Relaxed structures from a DFT study of SiCl3N(CH3)2 adsorbed on Si-terminated Mo5Si3(110)

They can include metastable forms and reference structures, such as a clean host or a free molecule. Learned potentials proposed many of the starting structures, and made any amorphous part.

A slab (C2Cl3H6Mo30NSi25), relaxed in rev-vdW-DF2 with the first 21 atoms held:
67
Lattice="10.0396 0 0 -0.743 10.012 0 0 0 25" pbc="T T F"
Si 9.141 0.834 6
Si 7.344 2.503 6
Si 5.547 4.172 6
Si 3.75 5.84 6
Si 1.953 7.509 6
Si 0.156 9.178 6
Mo 6.842 0.161 7.01
Mo 1.4 1.508 7.01
Mo 3.248 3.498 7.01
Mo 7.846 4.845 7.01
Mo -0.346 6.835 7.01
Mo 4.251 8.183 7.01
Si 4.121 0.834 7.129
Si 0.527 4.172 7.129
Si 6.973 7.509 7.129
Mo 8.93 2.409 8.058
Mo 5.758 2.597 8.058
Mo 5.335 5.746 8.058
Mo 2.164 5.935 8.058
Mo 1.741 9.083 8.058
Mo 8.61 9.272 8.058
Mo 5.002 0.017 9.433
Si 0.778 0.834 9.378
Si 7.467 0.833 9.379
Mo 3.24 1.651 9.432
Mo 1.407 3.354 9.433
Si 3.871 4.17 9.377
Si 7.224 4.172 9.377
Mo -0.353 4.99 9.434
Mo 7.854 6.692 9.432
Si 0.277 7.51 9.379
Si 3.627 7.511 9.378
Mo 6.092 8.327 9.433
Mo 8.949 2.427 10.723
Mo 5.741 2.58 10.722
Mo 5.355 5.765 10.718
Mo 2.144 5.918 10.723
Mo 1.758 9.1 10.727
Mo 8.594 9.255 10.724
Mo 6.839 0.152 11.737
Mo 1.405 1.514 11.736
Mo 3.247 3.491 11.736
Mo 7.848 4.852 11.737
Mo -0.349 6.831 11.741
Mo 4.255 8.191 11.737
Si 4.122 0.836 11.852
Si 0.527 4.172 11.854
Si 6.973 7.509 11.851
Si 7.345 2.501 12.737
Si 3.747 5.84 12.729
Si 9.141 0.836 12.756
Si 5.549 4.176 12.751
Si 1.954 7.509 12.759
Si 0.155 9.179 12.755
H 6.352 6.597 15.021
H 7.935 4.768 15.161
Cl 4.981 1.77 15.67
H 4.703 6.418 15.676
N 5.933 4.693 15.808
C 5.755 6.149 15.834
H 7.461 3.224 15.91
Cl 2.871 4.337 16.033
C 7.34 4.314 15.972
Si 4.745 3.644 16.462
H 6.095 6.582 16.793
H 7.739 4.663 16.942
Cl 4.9 3.461 18.507

A slab (C2Cl3H6Mo30NSi25), relaxed in rev-vdW-DF2 with the first 21 atoms held:
67
Lattice="10.0396 0 0 -0.743 10.012 0 0 0 25" pbc="T T F"
Si 9.141 0.834 6
Si 7.344 2.503 6
Si 5.547 4.172 6
Si 3.75 5.84 6
Si 1.953 7.509 6
Si 0.156 9.178 6
Mo 6.842 0.161 7.01
Mo 1.4 1.508 7.01
Mo 3.248 3.498 7.01
Mo 7.846 4.845 7.01
Mo -0.346 6.835 7.01
Mo 4.251 8.183 7.01
Si 4.121 0.834 7.129
Si 0.527 4.172 7.129
Si 6.973 7.509 7.129
Mo 8.93 2.409 8.058
Mo 5.758 2.597 8.058
Mo 5.335 5.746 8.058
Mo 2.164 5.935 8.058
Mo 1.741 9.083 8.058
Mo 8.61 9.272 8.058
Mo 5.002 0.017 9.432
Si 0.778 0.834 9.379
Si 7.465 0.832 9.378
Mo 3.241 1.653 9.433
Mo 1.409 3.354 9.433
Si 3.874 4.17 9.378
Si 7.219 4.176 9.377
Mo -0.354 4.99 9.433
Mo 7.854 6.692 9.432
Si 0.278 7.508 9.377
Si 3.628 7.51 9.375
Mo 6.092 8.327 9.432
Mo 8.949 2.43 10.714
Mo 5.742 2.581 10.727
Mo 5.352 5.765 10.727
Mo 2.146 5.914 10.719
Mo 1.759 9.101 10.724
Mo 8.594 9.254 10.728
Mo 6.839 0.158 11.738
Mo 1.402 1.511 11.74
Mo 3.245 3.496 11.737
Mo 7.849 4.85 11.736
Mo -0.349 6.834 11.735
Mo 4.255 8.186 11.728
Si 4.122 0.835 11.848
Si 6.973 7.51 11.849
Si 0.527 4.172 11.854
Si 9.142 0.844 12.743
Si 7.354 2.507 12.745
Si 1.951 7.503 12.748
Si 5.548 4.175 12.759
Si 3.745 5.841 12.751
Si 0.162 9.179 12.758
H 3.249 9.946 14.872
H 5.427 1.863 15.187
Cl 6.248 7.056 15.516
H 3.728 8.358 15.519
C 3.754 9.439 15.713
N 5.134 9.918 15.807
C 5.947 1.352 16.016
H 6.989 1.696 16.03
Cl 8.188 9.701 16.155
Si 6.328 8.885 16.441
H 3.184 9.648 16.638
H 5.459 1.654 16.963
Cl 6.125 8.535 18.463

A slab (C2Cl3H6Mo30NSi25), relaxed in rev-vdW-DF2 with the first 21 atoms held:
67
Lattice="10.0396 0 0 -0.743 10.012 0 0 0 25" pbc="T T F"
Si 9.141 0.834 6
Si 7.344 2.503 6
Si 5.547 4.172 6
Si 3.75 5.84 6
Si 1.953 7.509 6
Si 0.156 9.178 6
Mo 6.842 0.161 7.01
Mo 1.4 1.508 7.01
Mo 3.248 3.498 7.01
Mo 7.846 4.845 7.01
Mo -0.346 6.835 7.01
Mo 4.251 8.183 7.01
Si 4.121 0.834 7.129
Si 0.527 4.172 7.129
Si 6.973 7.509 7.129
Mo 8.93 2.409 8.058
Mo 5.758 2.597 8.058
Mo 5.335 5.746 8.058
Mo 2.164 5.935 8.058
Mo 1.741 9.083 8.058
Mo 8.61 9.272 8.058
Mo 5.001 0.016 9.431
Si 0.777 0.835 9.378
Si 7.466 0.831 9.377
Mo 3.24 1.653 9.432
Mo 1.408 3.354 9.433
Si 3.873 4.171 9.378
Si 7.22 4.176 9.378
Mo -0.353 4.99 9.433
Mo 7.854 6.692 9.434
Si 0.28 7.507 9.379
Si 3.625 7.512 9.377
Mo 6.092 8.326 9.433
Mo 8.947 2.429 10.716
Mo 5.742 2.578 10.723
Mo 5.352 5.767 10.722
Mo 2.148 5.917 10.725
Mo 1.756 9.101 10.726
Mo 8.594 9.252 10.724
Mo 6.837 0.157 11.736
Mo 1.409 1.513 11.735
Mo 3.24 3.495 11.736
Mo 7.851 4.845 11.74
Mo -0.35 6.832 11.741
Mo 4.257 8.187 11.735
Si 4.123 0.834 11.849
Si 0.526 4.173 11.852
Si 6.974 7.507 11.853
Si 9.144 0.836 12.732
Si 5.544 4.175 12.738
Si 7.344 2.501 12.753
Si 3.75 5.841 12.756
Si 1.954 7.509 12.755
Si 0.155 9.179 12.759
H 9.438 3.183 15.288
H 7.551 4.712 15.38
Cl 4.594 1.688 15.56
H 9.253 1.494 15.828
Cl 6.448 9.611 15.796
N 7.491 2.672 15.895
C 8.944 2.528 16.026
H 5.971 4.15 15.978
C 7.056 4.055 16.116
Si 6.445 1.409 16.389
H 9.292 2.818 17.035
H 7.319 4.404 17.132
Cl 6.196 1.345 18.434

A slab (C2Cl3H6Mo30NSi25), relaxed in rev-vdW-DF2 with the first 21 atoms held:
67
Lattice="10.0396 0 0 -0.743 10.012 0 0 0 25" pbc="T T F"
Si 9.141 0.834 6
Si 7.344 2.503 6
Si 5.547 4.172 6
Si 3.75 5.84 6
Si 1.953 7.509 6
Si 0.156 9.178 6
Mo 6.842 0.161 7.01
Mo 1.4 1.508 7.01
Mo 3.248 3.498 7.01
Mo 7.846 4.845 7.01
Mo -0.346 6.835 7.01
Mo 4.251 8.183 7.01
Si 4.121 0.834 7.129
Si 0.527 4.172 7.129
Si 6.973 7.509 7.129
Mo 8.93 2.409 8.058
Mo 5.758 2.597 8.058
Mo 5.335 5.746 8.058
Mo 2.164 5.935 8.058
Mo 1.741 9.083 8.058
Mo 8.61 9.272 8.058
Mo 5.003 0.018 9.432
Si 0.775 0.837 9.378
Si 7.465 0.835 9.379
Mo 3.241 1.652 9.433
Mo 1.408 3.354 9.433
Si 3.873 4.17 9.378
Si 7.223 4.171 9.378
Mo -0.354 4.988 9.432
Mo 7.852 6.691 9.433
Si 0.276 7.508 9.377
Si 3.63 7.509 9.377
Mo 6.093 8.328 9.434
Mo 8.946 2.425 10.727
Mo 5.742 2.58 10.724
Mo 5.355 5.764 10.723
Mo 2.146 5.917 10.722
Mo 1.761 9.102 10.717
Mo 8.589 9.255 10.723
Mo 6.839 0.156 11.741
Mo 1.404 1.517 11.736
Mo 3.245 3.489 11.737
Mo 7.85 4.851 11.736
Mo -0.348 6.829 11.736
Mo 4.253 8.189 11.739
Si 4.122 0.834 11.851
Si 0.527 4.173 11.851
Si 6.972 7.509 11.854
Si 3.751 5.838 12.737
Si 0.154 9.179 12.729
Si 9.142 0.834 12.759
Si 7.343 2.504 12.755
Si 5.547 4.172 12.756
Si 1.953 7.512 12.751
H 2.639 9.876 15.096
H 4.275 8.084 15.215
Cl 1.413 4.994 15.651
H 0.994 9.636 15.743
N 2.27 7.944 15.84
H 3.834 6.513 15.928
C 2.053 9.393 15.897
Cl 9.256 7.494 15.968
C 3.684 7.598 16.011
Si 1.098 6.853 16.45
H 2.378 9.815 16.866
H 4.067 7.938 16.991
Cl 1.192 6.658 18.499

A slab (C2Cl3H6Mo30NSi25), relaxed in rev-vdW-DF2 with the first 21 atoms held:
67
Lattice="10.0396 0 0 -0.743 10.012 0 0 0 25" pbc="T T F"
Si 9.141 0.834 6
Si 7.344 2.503 6
Si 5.547 4.172 6
Si 3.75 5.84 6
Si 1.953 7.509 6
Si 0.156 9.178 6
Mo 6.842 0.161 7.01
Mo 1.4 1.508 7.01
Mo 3.248 3.498 7.01
Mo 7.846 4.845 7.01
Mo -0.346 6.835 7.01
Mo 4.251 8.183 7.01
Si 4.121 0.834 7.129
Si 0.527 4.172 7.129
Si 6.973 7.509 7.129
Mo 8.93 2.409 8.058
Mo 5.758 2.597 8.058
Mo 5.335 5.746 8.058
Mo 2.164 5.935 8.058
Mo 1.741 9.083 8.058
Mo 8.61 9.272 8.058
Mo 5.003 0.017 9.433
Si 0.775 0.836 9.378
Si 7.465 0.835 9.379
Mo 3.241 1.652 9.433
Mo 1.408 3.354 9.432
Si 3.873 4.171 9.378
Si 7.223 4.171 9.377
Mo -0.354 4.989 9.431
Mo 7.852 6.691 9.433
Si 0.276 7.507 9.377
Si 3.63 7.509 9.378
Mo 6.092 8.328 9.434
Mo 8.947 2.425 10.726
Mo 5.742 2.58 10.725
Mo 5.355 5.764 10.722
Mo 2.146 5.917 10.723
Mo 1.761 9.102 10.716
Mo 8.59 9.255 10.724
Mo 6.839 0.156 11.741
Mo 1.405 1.517 11.735
Mo 3.246 3.489 11.736
Mo 7.849 4.851 11.735
Mo -0.349 6.829 11.736
Mo 4.251 8.188 11.74
Si 0.527 4.173 11.849
Si 4.122 0.834 11.852
Si 6.971 7.51 11.853
Si 3.753 5.838 12.738
Si 0.157 9.181 12.731
Si 9.142 0.834 12.759
Si 7.344 2.504 12.755
Si 5.547 4.172 12.756
Si 1.951 7.51 12.753
H 2.459 9.657 15.286
H 4.137 7.901 15.379
Cl 1.364 4.706 15.566
Cl 9.109 7.124 15.79
H 0.791 9.335 15.826
N 2.108 7.674 15.892
H 3.705 6.28 15.975
C 1.847 9.111 16.023
C 3.522 7.354 16.114
Si 0.933 6.53 16.389
H 2.107 9.481 17.032
H 3.847 7.643 17.13
Cl 0.887 6.284 18.434
